Relaxed structures: F-43m InP(111)B on P-3m1 SrZn2P2(0001)

4 cells of InP(111)B on 4 of SrZn2P2(0001), with [1-10] along [11-20]; the film is strained by −2.3% and −2.3% in the plane and +1.5% along its normal. The learned potential PET-MAD placed the film on the substrate, for up to three pairs of terminations. DFT then relaxed up to 6 Å on each side of the interface, with the rest of the substrate held and the rest of the film rigid, and the same atoms of each slab alone.

The interface (28 In, 60 P, 16 Sr and 32 Zn atoms), relaxed in r2SCAN+rVV10:
136
Lattice="8.1361 0 0 -4.0681 7.0461 0 0 0 64" pbc="T T F"
Zn 2.032 1.176 7.128
Zn 6.1 1.176 7.128
Zn -0.002 4.699 7.128
Zn 4.066 4.699 7.128
P -0.003 2.349 7.475
P 4.065 2.349 7.475
P -2.037 5.872 7.475
P 2.031 5.872 7.475
Sr 4.066 0.001 9.541
Sr 8.134 0.001 9.541
Sr 2.032 3.524 9.541
Sr 6.1 3.524 9.541
P 2.033 1.174 11.477
P 6.101 1.174 11.477
P -0.001 4.697 11.477
P 4.067 4.697 11.477
Zn 0 2.349 12.14
Zn 4.068 2.349 12.14
Zn -2.034 5.872 12.14
Zn 2.034 5.872 12.14
Zn 2.034 1.174 13.983
Zn 6.102 1.174 13.983
Zn 0 4.697 13.983
Zn 4.068 4.697 13.983
P 0 2.349 14.65
P 4.068 2.349 14.65
P -2.034 5.872 14.65
P 2.034 5.872 14.65
Sr 0 0 16.601
Sr 4.068 0 16.601
Sr -2.034 3.523 16.601
Sr 2.034 3.523 16.601
P 2.034 1.174 18.552
P 6.102 1.174 18.552
P 0 4.697 18.552
P 4.068 4.697 18.552
Zn 0 2.349 19.22
Zn 4.068 2.349 19.22
Zn -2.034 5.872 19.22
Zn 2.034 5.872 19.22
Zn 2.034 1.174 21.062
Zn 6.102 1.174 21.062
Zn 0 4.697 21.062
Zn 4.068 4.697 21.062
P 0 2.349 21.729
P 4.068 2.349 21.729
P -2.034 5.872 21.729
P 2.034 5.872 21.729
Sr 0 0 23.68
Sr 4.068 0 23.68
Sr -2.034 3.523 23.68
Sr 2.034 3.523 23.68
P 2.034 1.174 25.632
P 6.102 1.174 25.632
P 0 4.697 25.632
P 4.068 4.697 25.632
Zn 0 2.349 26.299
Zn 4.068 2.349 26.299
Zn -2.034 5.872 26.299
Zn 2.034 5.872 26.299
Zn 2.034 1.174 28.142
Zn 6.102 1.174 28.142
Zn 0 4.697 28.142
Zn 4.068 4.697 28.142
P 0.008 2.344 28.803
P 4.067 2.344 28.803
P -2.031 5.875 28.803
P 2.038 5.869 28.811
Sr -2.033 3.522 30.718
Sr 2.036 3.536 30.768
Sr 0.014 7.037 30.771
Sr 4.058 7.037 30.768
P 2.028 1.176 32.628
P 6.096 1.189 32.752
P -0.017 4.693 32.752
P 4.078 4.69 32.762
Zn 0.172 2.248 33.466
Zn 3.891 2.237 33.48
Zn -2.026 6.079 33.48
Zn 2.036 5.869 33.595
In 6.097 3.524 34.307
P -0.06 2.381 35.948
P 4.105 2.371 35.956
P -2.036 5.825 35.956
P 2.034 5.87 35.955
In 2.021 1.179 36.842
In 4.013 4.726 36.949
In 6.092 1.11 36.951
In 0.05 4.735 36.95
P 2.039 1.168 39.41
P 6.109 1.169 39.48
P 0.006 4.69 39.48
P 4.075 4.69 39.479
In -2.029 3.517 40.368
In 2.039 3.517 40.368
In -4.063 7.04 40.368
In 0.005 7.04 40.368
P -2.029 3.517 42.911
P 2.04 3.517 42.911
P -4.063 7.04 42.911
P 0.005 7.04 42.911
In 0.006 2.342 43.818
In 4.074 2.342 43.818
In -2.029 5.866 43.818
In 2.04 5.866 43.818
P 0.005 2.342 46.36
P 4.074 2.342 46.36
P -2.029 5.865 46.36
P 2.04 5.865 46.36
In 2.039 1.168 47.267
In 6.108 1.168 47.267
In 0.006 4.691 47.267
In 4.074 4.691 47.267
P 2.04 1.168 49.81
P 6.108 1.168 49.81
P 0.005 4.691 49.81
P 4.074 4.691 49.81
In -2.029 3.517 50.716
In 2.039 3.517 50.716
In -4.063 7.04 50.716
In 0.005 7.04 50.716
P -2.008 3.522 53.244
P 2.039 3.523 53.244
P 0.013 7.026 53.244
P -4.055 7.039 53.277
In 4.084 2.342 54.093
In 0.016 2.362 54.196
In -2.004 5.854 54.196
In 2.029 5.855 54.199
P 4.087 2.338 56.692
P 0.022 2.681 56.777
P -1.722 5.691 56.778
P 1.761 5.699 56.782
In 1.897 1.075 56.912
In 6.278 1.081 56.912
In 4.086 4.865 56.911

The strained slab of F-43m InP(111)B alone (28 In and 28 P atoms), relaxed in r2SCAN+rVV10:
56
Lattice="8.1361 0 0 -4.0681 7.0461 0 0 0 35.84" pbc="T T F"
In 6.093 3.524 6.849
P 2.045 5.861 7.883
P -0.112 2.408 8.149
P 4.182 2.399 8.164
P -2.024 5.742 8.163
In 2.031 1.172 8.727
In 6.108 0.984 9.12
In 0.164 4.78 9.119
In 3.919 4.78 9.124
P 2.044 1.163 11.412
P 6.115 1.16 11.634
P 0.014 4.685 11.634
P 4.079 4.686 11.639
In -2.022 3.51 12.482
In 2.046 3.51 12.482
In -4.056 7.033 12.482
In 0.012 7.033 12.482
P -2.022 3.51 15.024
P 2.046 3.51 15.024
P -4.056 7.033 15.024
P 0.012 7.033 15.024
In 0.012 2.336 15.931
In 4.08 2.336 15.931
In -2.022 5.859 15.931
In 2.046 5.859 15.931
P 0.012 2.336 18.473
P 4.08 2.336 18.473
P -2.022 5.859 18.473
P 2.046 5.859 18.473
In 2.046 1.162 19.38
In 6.114 1.162 19.38
In 0.012 4.685 19.38
In 4.08 4.685 19.38
P 2.046 1.162 21.923
P 6.114 1.162 21.923
P 0.012 4.685 21.923
P 4.08 4.685 21.923
In -2.022 3.51 22.829
In 2.046 3.51 22.829
In -4.056 7.033 22.829
In 0.012 7.033 22.829
P -2.002 3.515 25.357
P 2.045 3.516 25.357
P -4.049 7.032 25.39
P 0.019 7.02 25.357
In 4.09 2.335 26.206
In 0.022 2.356 26.309
In -1.997 5.848 26.309
In 2.035 5.849 26.312
P 4.093 2.332 28.805
P 0.028 2.675 28.89
P -1.715 5.685 28.891
P 1.768 5.693 28.895
In 1.903 1.069 29.025
In 6.285 1.075 29.025
In 4.092 4.859 29.024

The interface (28 In, 60 P, 16 Sr and 32 Zn atoms), relaxed in r2SCAN+rVV10:
136
Lattice="8.1361 0 0 -4.0681 7.0461 0 0 0 67.2" pbc="T T F"
Zn 2.032 1.176 7.521
Zn 6.1 1.176 7.521
Zn -0.002 4.699 7.521
Zn 4.066 4.699 7.521
P -0.003 2.349 7.868
P 4.065 2.349 7.868
P -2.037 5.872 7.868
P 2.031 5.872 7.868
Sr 4.066 0.001 9.934
Sr 8.134 0.001 9.934
Sr 2.032 3.524 9.934
Sr 6.1 3.524 9.934
P 2.033 1.174 11.87
P 6.101 1.174 11.87
P -0.001 4.697 11.87
P 4.067 4.697 11.87
Zn 0 2.349 12.533
Zn 4.068 2.349 12.533
Zn -2.034 5.872 12.533
Zn 2.034 5.872 12.533
Zn 2.034 1.174 14.376
Zn 6.102 1.174 14.376
Zn 0 4.697 14.376
Zn 4.068 4.697 14.376
P 0 2.349 15.043
P 4.068 2.349 15.043
P -2.034 5.872 15.043
P 2.034 5.872 15.043
Sr 0 0 16.994
Sr 4.068 0 16.994
Sr -2.034 3.523 16.994
Sr 2.034 3.523 16.994
P 2.034 1.174 18.945
P 6.102 1.174 18.945
P 0 4.697 18.945
P 4.068 4.697 18.945
Zn 0 2.349 19.612
Zn 4.068 2.349 19.612
Zn -2.034 5.872 19.612
Zn 2.034 5.872 19.612
Zn 2.034 1.174 21.455
Zn 6.102 1.174 21.455
Zn 0 4.697 21.455
Zn 4.068 4.697 21.455
P 0 2.349 22.122
P 4.068 2.349 22.122
P -2.034 5.872 22.122
P 2.034 5.872 22.122
Sr 0 0 24.073
Sr 4.068 0 24.073
Sr -2.034 3.523 24.073
Sr 2.034 3.523 24.073
P 2.034 1.174 26.024
P 6.102 1.174 26.024
P 0 4.697 26.024
P 4.068 4.697 26.024
Zn 0 2.349 26.691
Zn 4.068 2.349 26.691
Zn -2.034 5.872 26.691
Zn 2.034 5.872 26.691
Zn 2.034 1.174 28.534
Zn 6.102 1.174 28.534
Zn 0 4.697 28.534
Zn 4.068 4.697 28.534
P 0.008 2.338 29.18
P 4.075 2.343 29.179
P -2.03 5.869 29.182
P 2.046 5.87 29.183
Sr -2.027 3.524 31.169
Sr 2.026 3.526 31.176
Sr -4.066 7.042 31.231
Sr -0.001 7.035 31.169
P 2.045 1.184 33.127
P 6.09 1.18 33.134
P -0.008 4.695 33.06
P 4.069 4.675 33.128
Zn 4.083 2.333 33.618
Zn 0.028 2.363 33.834
Zn -2.002 5.847 33.786
Zn 2.042 5.831 33.799
P -1.942 5.909 36.141
P 1.939 5.897 36.14
P 0.004 2.289 36.184
In 2.287 1.291 36.938
In 5.833 1.296 36.925
In -0.013 4.619 37.105
In 4.067 5.156 37.162
P 2.069 1.237 39.537
P 6.1 1.237 39.529
P 4.086 4.75 39.643
P 0.017 4.765 39.638
In 0.013 0.099 40.474
In 4.084 0.088 40.502
In -2.002 3.553 40.499
In 2.035 3.556 40.499
P 0.029 0.053 43.043
P 4.097 0.053 43.043
P -2.005 3.576 43.043
P 2.063 3.576 43.043
In 0.029 2.402 43.949
In 4.097 2.402 43.949
In -2.005 5.925 43.949
In 2.063 5.925 43.949
P 0.029 2.402 46.492
P 4.097 2.402 46.492
P -2.005 5.925 46.492
P 2.063 5.925 46.492
In 2.063 1.227 47.398
In 6.131 1.227 47.398
In 0.029 4.75 47.398
In 4.097 4.75 47.398
P 2.063 1.227 49.941
P 6.131 1.227 49.941
P 0.029 4.75 49.941
P 4.097 4.75 49.941
In 0.029 0.053 50.848
In 4.097 0.053 50.848
In -2.005 3.576 50.848
In 2.063 3.576 50.848
P 0.029 0.053 53.39
P 4.097 0.053 53.39
P -2.005 3.576 53.39
P 2.063 3.576 53.39
In 2.063 5.926 53.97
In 0.004 2.417 54.398
In 4.121 2.417 54.397
In -2.006 5.897 54.396
P 2.066 5.919 56.348
P -0.08 2.462 57.068
P 4.209 2.459 57.067
P -2.004 5.81 57.066
In 2.062 1.235 57.282
In 6.134 0.857 57.89
In 0.342 4.931 57.885
In 3.791 4.927 57.885
P 2.071 5.915 59.699

The strained slab of F-43m InP(111)B alone (28 In and 28 P atoms), relaxed in r2SCAN+rVV10:
56
Lattice="8.1361 0 0 -4.0681 7.0461 0 0 0 38.4" pbc="T T F"
P -0.001 2.492 7.327
P -1.95 5.889 7.322
P 1.968 5.9 7.324
In 1.658 1.015 8.454
In 6.487 1.018 8.465
In 0.01 4.759 8.474
In 4.075 5.201 8.454
P 2.079 1.253 10.966
P 6.08 1.255 10.974
P 4.082 4.721 10.966
P 0.014 4.757 11.015
In 4.078 0.041 11.892
In 0.011 0.062 11.87
In -2.006 3.596 11.893
In 2.031 3.593 11.891
P 0.022 0.055 14.432
P 4.09 0.055 14.432
P -2.012 3.578 14.432
P 2.056 3.578 14.432
In 0.022 2.404 15.339
In 4.09 2.404 15.339
In -2.012 5.927 15.339
In 2.056 5.927 15.339
P 0.022 2.404 17.881
P 4.09 2.404 17.881
P -2.012 5.927 17.881
P 2.056 5.927 17.881
In 2.056 1.23 18.788
In 6.124 1.23 18.788
In 0.022 4.753 18.788
In 4.09 4.753 18.788
P 2.056 1.23 21.331
P 6.124 1.23 21.331
P 0.022 4.753 21.331
P 4.09 4.753 21.331
In 0.022 0.055 22.237
In 4.09 0.055 22.237
In -2.012 3.578 22.237
In 2.056 3.578 22.237
P 0.022 0.055 24.78
P 4.09 0.055 24.78
P -2.012 3.578 24.78
P 2.056 3.578 24.78
In 2.056 5.928 25.36
In -0.003 2.419 25.788
In 4.115 2.419 25.786
In -2.012 5.899 25.786
P 2.059 5.922 27.738
P -0.087 2.464 28.458
P 4.202 2.461 28.456
P -2.011 5.812 28.456
In 2.056 1.237 28.672
In 6.128 0.859 29.279
In 0.335 4.934 29.275
In 3.784 4.93 29.275
P 2.065 5.917 31.089
